Relaxed structures: amorphous SiO2/HfO2 with an oxide layer of 75% Y and 25% V

Each slab has the added oxide between SiO2 below and HfO2 above. Learned potentials melted, quenched and relaxed it. DFT then relaxed only its middle, for up to 12 steps.

A slab (Hf24O110Si24V2Y6), relaxed in r2SCAN:
166
Lattice="10.5 0 0 0 10.5 0 0 0 29" pbc="T T F"
O 7.008 1.477 5.229
O 7.602 4.289 5.262
O 7.91 9.407 5.314
O 3.692 1.853 5.429
O 3.615 4.779 5.529
O 8.846 6.849 5.487
O 2.352 7.379 5.604
O 5.194 10.15 5.633
O 0.074 8.82 5.837
O 2.514 9.981 5.931
Si 6.789 10.482 5.873
Si 7.038 2.917 5.998
Si 9.007 8.393 6.04
Si 7.943 5.652 6.134
Si 3.836 0.393 6.183
Si 3.943 3.288 6.183
Si 1.629 8.667 6.325
Si 2.973 6.073 6.352
O 6.534 6.389 6.446
O 5.534 3.272 6.539
O 1.665 5.462 7.103
O 8.116 2.613 7.164
O 2.869 3.189 7.413
O 4.109 6.675 7.358
O 8.678 5.124 7.498
O 6.96 10.434 7.494
O 8.649 8.45 7.638
O 0.127 3.354 7.717
O 3.984 0.674 7.788
Si 5.672 6.67 7.777
Si 1.584 4.051 7.881
Si 9.042 3.619 8.012
O 1.655 8.47 7.951
Si 7.398 9.168 8.414
O 6.181 8.06 8.473
O 5.913 5.393 8.746
O 9.746 0.884 8.918
Si 3.444 0.626 9.313
O 1.964 0.001 9.394
O 1.871 4.314 9.455
Si 1.466 8.948 9.478
O 8.994 3.289 9.623
O 3.389 2.126 9.931
O 7.852 9.655 9.874
O 10.401 9.051 9.981
Si 9.347 10.236 10.027
Si 9.892 2.026 10.096
O 4.356 10.193 10.289
Si 6.098 5.516 10.392
Si 2.26 3.137 10.485
O 2.172 8.015 10.542
O 0.88 2.279 10.653
O 6.163 7.058 11.017
O 4.932 4.652 11.095
O 7.566 5.192 11.126
O 9.387 0.901 11.253
O 2.679 3.731 11.907
Si 4.03 9.94 11.873
Si 7.435 6.609 12.002
O 8.749 7.569 12.088
O 2.57 10.422 12.379
O 5.316 0.33 12.516
Si 4.059 4.39 12.457
O 4.197 8.486 12.547
Y 1.926 7.966 12.648
O 0.147 3.326 12.859
O 0.049 9.326 13.006
O 7.904 9.807 13.138
Y 0.638 1.087 13.161
O 4.763 3.206 13.328
O 3.773 5.708 13.32
Si 9.117 8.637 13.306
O 6.91 6.482 13.523
O 0.895 6.112 13.617
V 6.472 0.037 13.726
V 0.177 4.483 14.044
O 6.837 1.687 14.249
Y 4.97 7.226 14.297
O 8.935 4.385 14.539
Si 5.515 2.729 14.652
O 8.993 8.073 14.772
O 5.643 9.561 14.806
O 1.847 0.999 14.866
O 2.748 8.008 14.891
O 9.715 1.817 15.108
O 1.384 3.989 15.099
O 6.407 3.858 15.344
Y 8.17 6.257 15.512
Hf 1.827 6.29 15.612
Y 3.299 10.247 15.614
O 4.689 1.781 15.652
Hf 8.169 2.812 15.793
O 10.399 5.84 16.025
O 6.098 6.676 16.182
O 3.38 5.478 16.506
Y 0.85 1.831 16.632
O 7.251 1.532 17.125
O 1.762 10.288 17.3
O 8.52 4.194 17.385
O 1.335 7.341 17.439
O 9.685 0.326 17.641
O 2.988 2.308 17.567
Hf 5.03 5.761 17.604
O 4.541 10.422 17.632
O 9.126 7.405 17.683
Hf 5.109 1.999 17.821
O 0.775 3.768 17.769
O 4.215 7.758 17.819
O 5.675 3.882 17.96
Hf 10.304 5.47 18.013
Hf 0.046 9.065 18.006
Si 4.95 9.067 18.436
O 6.526 8.993 18.736
Hf 8.118 0.697 18.951
O 6.598 5.929 19.006
Hf 2.267 3.563 19.135
Hf 2.54 0.456 19.158
Hf 7.47 3.85 19.172
Hf 2.512 7.232 19.177
Hf 7.856 7.43 19.223
O 6.507 1.968 19.396
O 1.32 5.614 19.395
O 1.276 1.883 19.518
O 3.864 5.651 19.458
O 1.375 9.056 19.48
O 8.998 2.324 19.568
O 9.026 5.594 19.641
O 9.093 9.201 19.583
O 3.935 2.037 19.667
O 3.957 9.224 19.713
O 2.709 0.395 21.281
O 7.959 0.378 21.281
O 2.71 3.889 21.274
O 7.959 3.878 21.275
O 2.709 7.397 21.278
O 7.959 7.381 21.279
O 5.239 0.386 21.474
O 10.489 0.388 21.477
O 5.238 3.886 21.47
O 10.488 3.885 21.476
O 5.238 7.389 21.472
O 10.486 7.39 21.478
Hf 4.123 2.136 21.76
Hf 9.374 2.135 21.762
Hf 4.126 5.637 21.756
Hf 9.376 5.635 21.761
Hf 4.122 9.138 21.763
Hf 9.372 9.137 21.765
Hf 1.459 0.391 22.868
Hf 6.708 0.381 22.865
Hf 1.464 3.888 22.863
Hf 6.711 3.88 22.86
Hf 1.461 7.391 22.865
Hf 6.71 7.381 22.863
O 2.757 2.144 23.236
O 8.003 2.129 23.233
O 2.76 5.641 23.229
O 8.008 5.625 23.234
O 2.754 9.142 23.238
O 8.003 9.126 23.239
O 0.314 2.14 23.293
O 5.562 2.134 23.288
O 0.319 5.64 23.288
O 5.566 5.634 23.284
O 0.312 9.143 23.294
O 5.561 9.134 23.291

A slab (Hf24O110Si24V2Y6), relaxed in r2SCAN:
166
Lattice="10.5 0 0 0 10.5 0 0 0 29" pbc="T T F"
O 0.666 5.363 5.07
O 9.705 2.914 5.152
O 2.442 7.147 5.439
O 4.953 0.424 5.51
O 10.183 0.298 5.579
O 7.594 1.298 5.59
O 0.193 8.203 5.676
O 2.316 9.972 5.676
Si 9.18 1.547 5.928
Si 10.303 4.247 5.885
O 4.221 5.457 5.918
Si 0.956 6.766 5.893
O 5.508 2.968 6.045
O 4.506 8.368 6.138
Si 0.749 9.684 6.142
Si 6.073 1.426 6.192
O 6.653 5.391 6.183
Si 3.874 9.891 6.213
O 9.153 5.271 6.344
Si 3.725 6.947 6.375
Si 5.353 4.503 6.562
O 0.578 3.699 7.206
Si 7.882 5.614 7.188
O 9.308 1.839 7.527
O 0.909 6.389 7.492
O 6.154 0.969 7.758
O 7.91 7.113 7.839
O 0.769 9.697 7.775
O 3.804 10.355 7.777
O 3.369 6.848 7.972
O 5.13 4.514 8.183
Si 10.492 2.656 8.302
O 7.689 4.542 8.41
Si 4.909 0.551 8.727
O 1.204 1.643 8.68
Si 2.011 6.292 8.678
Si 0.813 0.131 9.089
O 4.448 1.965 9.325
Si 6.296 4.816 9.268
O 2.199 4.846 9.43
Si 7.721 7.238 9.451
O 9.863 3.314 9.627
O 9.776 0.183 9.675
O 6.356 6.378 9.778
O 1.703 7.274 9.903
O 7.816 8.791 9.946
O 5.21 10.085 10.011
O 8.92 6.435 10.162
O 1.868 10.244 10.248
O 5.986 3.859 10.529
Si 9.104 9.544 10.594
Si 4.855 2.695 10.708
O 10.285 8.535 10.865
Si 2.39 4.407 11.01
O 3.447 3.2 11.235
Si 9.979 3.431 11.236
Si 1.005 7.572 11.31
O 1.008 3.772 11.569
Si 5.136 10.492 11.583
O 5.516 1.593 11.701
O 8.923 4.514 11.845
Si 9.132 6.13 11.751
Si 2.05 10.073 11.853
O 9.56 2.092 11.994
O 2.948 5.555 11.958
O 0.209 6.385 12.047
O 8.812 10.151 12.088
O 3.565 0.065 12.203
O 1.964 8.497 12.227
O 0.887 0.345 12.694
O 8.055 6.901 12.655
O 5.961 9.747 12.7
Si 9.806 0.776 12.865
Y 6.707 5.464 13.913
O 5.002 3.858 13.986
Hf 3.324 5.44 13.968
Y 7.891 8.962 13.986
O 4.849 6.669 14.062
O 9.191 0.833 14.329
O 1.8 6.456 14.275
Y 4.735 0.43 14.471
O 8.605 4.871 14.915
O 9.689 8.17 15.032
O 3.634 9.203 15.097
O 0.733 2.909 15.251
O 7.072 7.254 15.264
O 6.362 9.784 15.348
O 3.27 1.812 15.421
O 6.1 1.98 15.717
Y 9.032 2.828 15.734
Y 1.553 7.93 15.686
V 5.161 3.454 15.758
O 3.252 4.284 15.797
Hf 5.044 7.968 15.753
O 6.209 4.694 16.042
Hf 8.944 6.559 15.985
V 2.033 2.665 16.248
O 3.57 6.843 16.541
O 0.328 6.204 16.587
O 8.879 1.333 17.37
O 1.452 1.421 17.39
Y 6.987 10.466 17.426
O 4.654 3.394 17.596
O 5.455 8.805 17.588
O 9.157 3.879 17.684
O 1.235 9.047 17.66
O 1.752 3.842 17.795
O 8.798 9.289 17.804
Hf 3.519 5.218 17.851
O 8.57 6.525 17.984
Hf 10.4 0.084 18.099
Hf 0.045 5.327 18.401
O 2.019 6.243 18.715
O 4.974 6.176 18.83
O 6.755 1.477 18.969
Hf 8.6 2.702 19.254
O 3.504 1.465 19.441
Hf 1.833 2.503 19.43
Hf 5.151 2.654 19.434
Hf 1.57 8.037 19.401
Hf 5.13 7.999 19.383
Hf 8.753 7.991 19.352
O 10.436 1.458 19.531
O 10.375 6.812 19.737
O 3.406 4.007 19.849
O 3.387 8.864 19.826
O 6.939 8.872 19.835
O 10.389 9.317 19.841
O 6.976 3.819 19.887
O 10.435 3.947 19.91
O 1.669 2.736 21.532
O 5.172 2.733 21.527
O 8.67 2.737 21.526
O 1.677 7.986 21.514
O 5.172 7.985 21.524
O 8.671 7.987 21.517
O 1.675 0.016 21.71
O 5.176 0.012 21.723
O 8.673 0.014 21.718
O 1.677 5.261 21.716
O 5.175 5.261 21.717
O 8.675 5.264 21.715
Hf 3.425 4.146 22.01
Hf 6.925 4.147 22.006
Hf 10.423 4.149 22.011
Hf 3.424 9.398 22.002
Hf 6.925 9.399 22.008
Hf 10.424 9.402 21.996
Hf 1.673 1.481 23.112
Hf 5.175 1.484 23.112
Hf 8.674 1.486 23.11
Hf 1.677 6.738 23.1
Hf 5.176 6.732 23.107
Hf 8.676 6.737 23.103
O 3.421 0.335 23.531
O 6.927 0.336 23.538
O 10.427 0.338 23.528
O 3.424 2.778 23.486
O 6.922 2.778 23.481
O 10.418 2.781 23.488
O 3.427 5.587 23.532
O 6.926 5.586 23.531
O 10.426 5.592 23.53
O 3.419 8.03 23.477
O 6.928 8.027 23.48
O 10.426 8.032 23.467

A slab (Hf24O110Si24V2Y6), relaxed in r2SCAN:
166
Lattice="10.5 0 0 0 10.5 0 0 0 30" pbc="T T F"
O 9.567 7.525 5.348
O 6.724 8.22 5.327
O 1.742 6.793 5.804
O 4.538 7.1 5.848
Si 8.147 7.855 6.116
Si 0.199 6.823 6.327
Si 5.357 8.448 6.265
O 7.968 3.675 6.497
O 10.166 5.298 6.576
Si 3.17 6.574 6.576
O 4.016 9.436 6.607
O 6.979 1.038 6.789
O 5.403 3.307 6.777
O 3.407 5.007 6.828
O 8.493 9.266 6.898
O 7.877 6.436 6.961
Si 6.842 2.643 7.125
Si 8.683 5.002 7.182
O 6.141 8.973 7.622
Si 7.304 10.127 7.61
Si 4.506 4.257 7.744
O 0.11 7.643 7.728
O 3.148 7.397 7.981
Si 3.329 9.028 8.056
O 1.824 9.548 8.305
O 6.963 2.756 8.735
O 5.345 5.358 8.657
O 3.683 3.305 8.755
O 8.854 4.557 8.756
Si 0.592 8.653 8.892
O 7.638 0.006 9.136
O 9.391 1.949 9.382
O 4.172 9.455 9.371
O 10.077 9.801 9.376
Si 8.335 3.194 9.522
Si 9.037 0.408 9.893
Si 5.331 5.478 10.247
Si 3.388 3.512 10.312
O 0.859 7.805 10.255
O 2.146 4.529 10.55
O 6.733 6.112 10.689
O 4.168 6.51 10.655
O 8.752 7.723 10.793
O 2.979 2.113 10.92
O 4.807 4.09 10.934
O 6.185 8.734 10.886
Si 4.66 9.312 10.936
O 7.987 3.427 11.076
Si 10.242 7.373 11.35
Si 7.223 7.554 11.265
O 9.041 0.429 11.483
O 10.458 5.782 11.603
O 4.552 0.248 11.723
Si 1.367 4.999 11.897
O 3.781 8.449 12.05
Si 3.202 1.082 12.116
Si 3.729 6.844 12.17
O 1.849 0.348 12.429
O 2.327 6.176 12.581
Si 7.727 3.262 12.68
O 10.421 8.143 12.772
Y 10.409 1.121 12.931
O 1.072 3.765 12.856
O 7.188 7.396 12.882
O 7.163 4.757 13.147
O 6.736 2.099 13.156
O 4.826 6.222 13.271
O 9.147 2.958 13.444
O 3.64 1.985 13.49
Si 6.482 6.144 13.61
V 10.175 8.553 14.472
O 10.003 10.209 14.602
Y 5.53 1.306 14.694
Si 2.748 2.715 14.678
O 1.265 2.016 14.867
Y 0.013 3.967 14.868
O 2.634 4.304 14.864
O 5.48 3.663 15.041
O 8.847 7.784 15.129
O 6.436 6.313 15.217
O 0.969 7.977 15.429
O 8.462 4.429 15.614
O 5.148 9.845 15.613
Y 4.312 5.532 15.657
V 6.938 3.654 15.948
O 3.48 7.64 16.009
O 3.425 2.114 16.068
O 7.047 2.044 16.296
Si 4.07 9.097 16.519
Y 8.207 6.444 16.705
O 0.017 2.855 16.905
O 0.031 5.717 16.862
Hf 1.702 1.62 17.047
Hf 1.68 6.975 17.031
O 2.804 10.092 16.962
O 6.507 4.703 17.283
O 2.932 5.442 17.388
O 4.646 8.728 18.054
Hf 10.445 4.2 18.408
O 7.988 7.867 18.379
O 1.867 3.085 18.514
O 1.671 8.108 18.643
O 1.501 0.608 18.835
O 8.261 0.663 18.777
Y 6.668 9.798 18.83
O 4.763 0.573 19.001
O 4.867 3.32 19.023
O 8.556 5.248 18.968
O 4.939 5.863 19.122
Hf 3.119 9.848 19.11
Hf 3.235 4.522 19.289
Hf 6.52 4.509 19.309
O 1.223 5.449 19.412
O 10.078 2.954 19.986
Hf 8.239 7.057 20.18
Hf 8.502 1.55 20.44
O 6.92 2.948 20.426
Hf 1.384 1.834 20.471
Hf 4.937 1.858 20.49
Hf 1.554 7.137 20.463
O 6.576 8.301 20.484
Hf 4.931 7.201 20.588
O 3.298 8.376 20.56
O 10.113 7.298 20.676
O 3.069 3.049 20.766
O 3.082 0.505 20.929
O 6.712 5.763 20.945
O 6.638 0.503 20.96
O 10.245 0.59 21.045
O 3.187 5.82 20.974
O 1.417 1.673 22.625
O 4.928 1.674 22.622
O 8.421 1.68 22.622
O 1.425 6.922 22.617
O 4.92 6.925 22.619
O 8.42 6.928 22.616
O 1.422 4.393 22.813
O 4.921 4.395 22.809
O 8.421 4.4 22.817
O 1.419 9.645 22.814
O 4.921 9.647 22.818
O 8.42 9.65 22.813
Hf 3.17 0.259 23.105
Hf 6.671 0.265 23.107
Hf 10.17 0.265 23.106
Hf 3.171 5.511 23.1
Hf 6.67 5.514 23.099
Hf 10.173 5.512 23.1
Hf 1.42 2.926 24.207
Hf 4.922 2.928 24.204
Hf 8.421 2.927 24.208
Hf 1.42 8.173 24.203
Hf 4.92 8.174 24.206
Hf 8.42 8.178 24.201
O 3.173 1.631 24.574
O 6.675 1.633 24.582
O 10.168 1.632 24.583
O 3.172 4.073 24.63
O 6.668 4.076 24.628
O 10.172 4.075 24.631
O 3.171 6.878 24.575
O 6.67 6.882 24.574
O 10.173 6.881 24.571
O 3.167 9.321 24.633
O 6.671 9.323 24.631
O 10.169 9.322 24.63

A slab (Hf24O110Si24V2Y6), relaxed in r2SCAN:
166
Lattice="10.5 0 0 0 10.5 0 0 0 30" pbc="T T F"
O 8.241 4.316 5.5
O 5.349 4.508 5.632
O 0.232 5.026 5.619
O 10.277 2.437 6.021
O 2.716 5.594 6.033
O 0.695 7.567 6.089
Si 9.689 3.949 6.205
Si 6.854 4.629 6.314
O 0.072 10.287 6.267
Si 1.188 6.043 6.436
O 2.595 9.152 6.448
O 8.18 1.117 6.461
Si 3.985 4.705 6.558
O 5.634 1.477 6.681
Si 9.772 1.103 6.819
O 3.477 3.138 6.796
O 6.851 6.189 6.824
Si 0.996 9.025 6.756
O 5.046 8.304 7.261
Si 7.044 1.832 7.376
Si 4.295 1.884 7.493
O 6.988 3.467 7.466
Si 3.743 9.258 7.597
O 3.729 0.395 7.811
O 9.613 4.097 7.832
O 4.532 5.652 7.808
Si 5.669 6.847 7.763
O 0.929 5.877 8.047
O 0.747 9.041 8.366
O 9.845 1.242 8.471
O 7.288 1.22 8.872
O 4.702 2.615 8.878
Si 10.188 5.199 8.871
O 3.22 8.6 8.99
O 8.946 6.193 9.155
O 6.398 7.083 9.188
Si 8.71 1.374 9.623
Si 1.687 8.814 9.655
O 0.565 4.455 10.04
Si 7.66 6.551 10.085
O 8.528 2.828 10.349
O 1.288 7.446 10.406
Si 4.569 2.531 10.505
O 9.072 0.217 10.665
O 1.209 9.989 10.7
O 3.149 3.368 10.869
O 7.373 5.19 10.883
Si 1.735 4.194 11.119
O 4.643 1.076 11.206
O 5.841 3.284 11.161
O 8.088 7.639 11.177
Si 7.426 3.64 11.294
Si 10.348 10.277 11.601
O 2.284 5.603 11.82
Si 1.275 6.926 11.934
O 1.011 3.59 12.397
O 10.26 6.498 12.365
O 9.873 8.995 12.444
Si 9.017 7.615 12.532
O 0.053 0.966 12.64
Si 4.856 0.318 12.682
O 8.048 3.378 12.748
O 5.482 9.368 12.653
O 1.973 7.964 12.921
Hf 9.907 2.733 13.155
O 3.335 0.361 13.256
Y 3.378 4.35 13.682
O 5.759 1.208 13.772
O 8.118 7.411 13.827
O 5.206 5.869 14.287
Y 6.005 8.016 14.287
O 2.303 2.506 14.399
Si 2.721 0.973 14.646
V 2.111 8.631 14.586
O 5.166 3.431 14.835
O 9.983 3.124 14.976
O 3.721 8.345 15.001
O 1.649 10.29 14.988
Si 5.369 1.816 15.249
O 2.577 5.105 15.347
Si 5.829 4.869 15.428
O 1.331 7.649 15.603
O 3.981 1.094 15.691
O 7.419 4.853 15.663
O 8.849 0.917 16.008
Y 1.293 3.508 16.239
O 9.149 8.705 16.227
O 6.049 8.183 16.421
O 6.338 1.83 16.512
Y 8.421 3.05 16.62
Y 3.443 6.7 16.606
Y 8.737 6.593 16.65
O 5.115 5.18 16.829
O 1.185 1.51 16.947
O 10.178 4.931 16.941
V 8.928 10.135 17.046
O 7.474 10.121 18.002
O 2.084 6.484 18.245
O 7.169 6.65 18.334
O 7.043 3.446 18.445
Hf 5.973 8.525 18.42
O 9.563 2.939 18.495
O 4.821 10.31 18.537
O 9.978 10.387 18.479
O 4.505 3.294 18.636
O 1.634 3.548 18.557
O 9.722 6.86 18.598
O 4.585 6.981 18.58
Hf 0.638 1.635 18.778
Hf 5.771 1.671 18.756
Hf 5.807 5.085 18.883
Hf 0.564 5.333 18.87
O 2.209 8.751 19.854
O 2.239 1.438 19.965
O 7.334 1.443 20.009
O 7.29 8.61 20.004
Hf 8.398 3.282 20.119
Hf 3.117 3.433 20.101
Hf 8.436 6.877 20.112
Hf 3.13 6.989 20.072
Hf 3.464 10.222 20.143
Hf 8.65 10.205 20.13
O 7.285 5.072 20.336
O 2.035 5.207 20.418
O 4.693 1.584 20.543
O 9.815 4.981 20.493
O 4.563 5.082 20.497
O 9.85 1.513 20.59
O 4.653 8.555 20.588
O 9.72 8.568 20.649
O 3.436 3.316 22.215
O 8.685 3.309 22.215
O 3.434 6.811 22.215
O 8.684 6.813 22.215
O 3.433 10.31 22.214
O 8.684 10.312 22.216
O 0.715 3.311 22.411
O 5.963 3.311 22.413
O 0.713 6.807 22.412
O 5.963 6.813 22.41
O 0.711 10.309 22.412
O 5.964 10.312 22.412
Hf 4.852 1.56 22.696
Hf 10.1 1.561 22.698
Hf 4.849 5.062 22.698
Hf 10.1 5.058 22.698
Hf 4.849 8.562 22.697
Hf 10.099 8.558 22.697
Hf 2.187 3.31 23.801
Hf 7.437 3.31 23.802
Hf 2.187 6.808 23.801
Hf 7.435 6.811 23.8
Hf 2.186 10.309 23.799
Hf 7.438 10.311 23.802
O 1.042 1.561 24.224
O 3.484 1.562 24.166
O 6.292 1.56 24.227
O 8.734 1.564 24.173
O 1.04 5.059 24.228
O 3.483 5.064 24.173
O 6.29 5.062 24.225
O 8.731 5.062 24.17
O 1.043 8.559 24.222
O 3.484 8.56 24.172
O 6.292 8.563 24.224
O 8.735 8.561 24.173

A slab (Hf24O110Si24V2Y6), relaxed in r2SCAN:
166
Lattice="10.5 0 0 0 10.5 0 0 0 29" pbc="T T F"
O 6.974 1.133 5.032
O 4.211 0.313 5.212
O 9.504 0.503 5.222
O 8.792 3.213 5.221
O 1.548 0.157 5.256
Si 8.408 1.641 5.62
O 10.424 8.464 5.749
Si 5.689 0.572 5.882
Si 2.854 0.858 5.928
O 9.564 5.928 5.87
Si 0.152 10.073 5.915
O 3.076 2.492 6.003
O 7.142 5.053 6.148
Si 8.686 4.574 6.167
O 6.045 9.573 6.377
Si 9.586 7.378 6.647
O 8.088 7.968 6.746
O 4.683 4.481 6.765
O 5.433 1.809 6.919
Si 4.251 2.934 7.064
Si 5.97 5.375 7.212
O 8.391 1.663 7.255
O 5.741 6.997 7.291
Si 6.633 8.383 7.289
O 2.651 0.529 7.538
O 0.504 2.255 7.593
O 0.215 10.229 7.551
O 9.149 4.119 7.66
Si 9.465 2.589 8.057
Si 1.196 0.878 8.172
O 10.138 7.206 8.18
O 3.826 2.789 8.604
O 6.43 4.784 8.648
O 6.766 9.087 8.731
O 9.538 2.405 9.655
O 1.184 0.891 9.777
Si 10.295 7.239 9.816
Si 3.193 3.307 9.997
O 1.567 3.417 10.054
Si 5.747 4.625 10.106
O 6.103 0.62 10.335
O 4.105 4.648 10.258
Si 6.584 9.569 10.253
Si 0.49 2.222 10.422
O 8.788 7.461 10.396
O 0.787 8.403 10.461
O 6.304 3.215 10.607
O 0.26 5.907 10.614
O 5.63 8.426 10.927
O 6.306 5.801 11.018
O 3.536 2.192 11.083
O 7.901 9.648 11.213
Si 6.428 1.831 11.357
O 9.302 4.155 11.817
Si 5.986 7.119 11.85
Si 8.535 8.262 11.786
O 0.062 1.986 11.956
O 7.865 1.805 12.133
Si 0.028 5.225 12.098
Si 0.947 8.673 12.096
O 3.866 10.232 12.109
Si 3.833 1.298 12.371
Si 9.212 2.716 12.533
O 1.44 4.687 12.628
O 7.363 7.513 12.648
O 9.88 8.501 12.605
O 1.167 10.205 12.579
O 5.424 1.746 12.668
O 4.733 6.933 12.824
O 2.099 7.788 12.831
O 9.906 6.076 13.345
O 2.709 1.604 13.509
Hf 4.136 8.854 13.544
Y 2.822 5.753 13.833
Si 1.718 0.376 13.945
O 9.062 2.724 14.11
O 5.717 9.8 14.28
Y 7.114 1.148 14.452
O 2.705 9.821 14.692
O 8.294 9.617 14.844
O 3.227 3.801 14.867
O 0.536 0.806 15.008
Hf 10.007 6.594 15.228
O 4.208 7.678 15.257
O 5.509 2.278 15.426
O 0.201 8.668 15.352
O 1.496 6.261 15.526
V 9.688 10.049 15.713
Y 6.473 8.386 15.86
Y 10.305 2.894 16.048
V 4.324 3.337 16.041
O 8.194 7.08 16.034
O 8.597 1.216 16.093
Y 2.344 8.235 16.244
O 9.582 4.958 16.326
O 4.949 4.843 16.554
O 3.646 2.476 17.433
O 9.609 9.773 17.401
O 6.648 9.877 17.566
O 1.4 3.776 17.744
O 3.353 9.464 17.662
O 10.323 7.249 17.778
Hf 8.366 6.125 17.912
O 6.394 7.308 17.852
Y 4.783 0.578 18.034
O 6.588 1.977 18.009
O 9.923 2.015 17.969
O 2.994 6.776 18.048
Hf 8.264 0.853 18.179
Hf 4.938 5.939 18.305
Hf 1.109 5.706 18.412
O 6.899 4.869 18.531
O 9.684 4.965 18.956
Hf 2.879 3.139 19.394
O 4.554 4.39 19.447
Hf 10.16 8.609 19.412
O 1.329 9.583 19.4
Hf 6.359 3.205 19.525
Hf 10.328 3.167 19.538
Hf 3.058 8.53 19.458
Hf 6.607 8.657 19.458
O 8.36 9.84 19.612
O 8.311 7.239 19.716
O 4.873 9.664 19.71
O 4.711 1.927 19.905
O 8.311 2.218 19.911
O 4.881 7.157 19.943
O 1.404 1.895 19.961
O 1.53 4.537 20.018
O 1.245 7.147 19.954
O 3.075 3.095 21.59
O 6.586 3.092 21.593
O 10.083 3.094 21.593
O 3.078 8.342 21.585
O 6.587 8.342 21.587
O 10.081 8.343 21.586
O 3.077 0.566 21.785
O 6.583 0.565 21.782
O 10.079 0.566 21.787
O 3.081 5.814 21.785
O 6.579 5.813 21.781
O 10.078 5.813 21.785
Hf 1.328 1.681 22.076
Hf 4.83 1.679 22.069
Hf 8.331 1.683 22.074
Hf 1.329 6.928 22.067
Hf 4.831 6.929 22.07
Hf 8.33 6.931 22.068
Hf 3.078 4.343 23.177
Hf 6.579 4.345 23.176
Hf 10.079 4.344 23.178
Hf 3.078 9.59 23.172
Hf 6.582 9.594 23.172
Hf 10.079 9.591 23.173
O 4.826 3.048 23.54
O 1.332 8.294 23.542
O 4.831 8.297 23.54
O 8.333 8.297 23.543
O 1.328 0.236 23.602
O 4.83 0.238 23.594
O 8.329 0.24 23.601
O 1.331 3.047 23.552
O 8.334 3.048 23.551
O 1.328 5.49 23.599
O 4.831 5.491 23.602
O 8.326 5.492 23.599
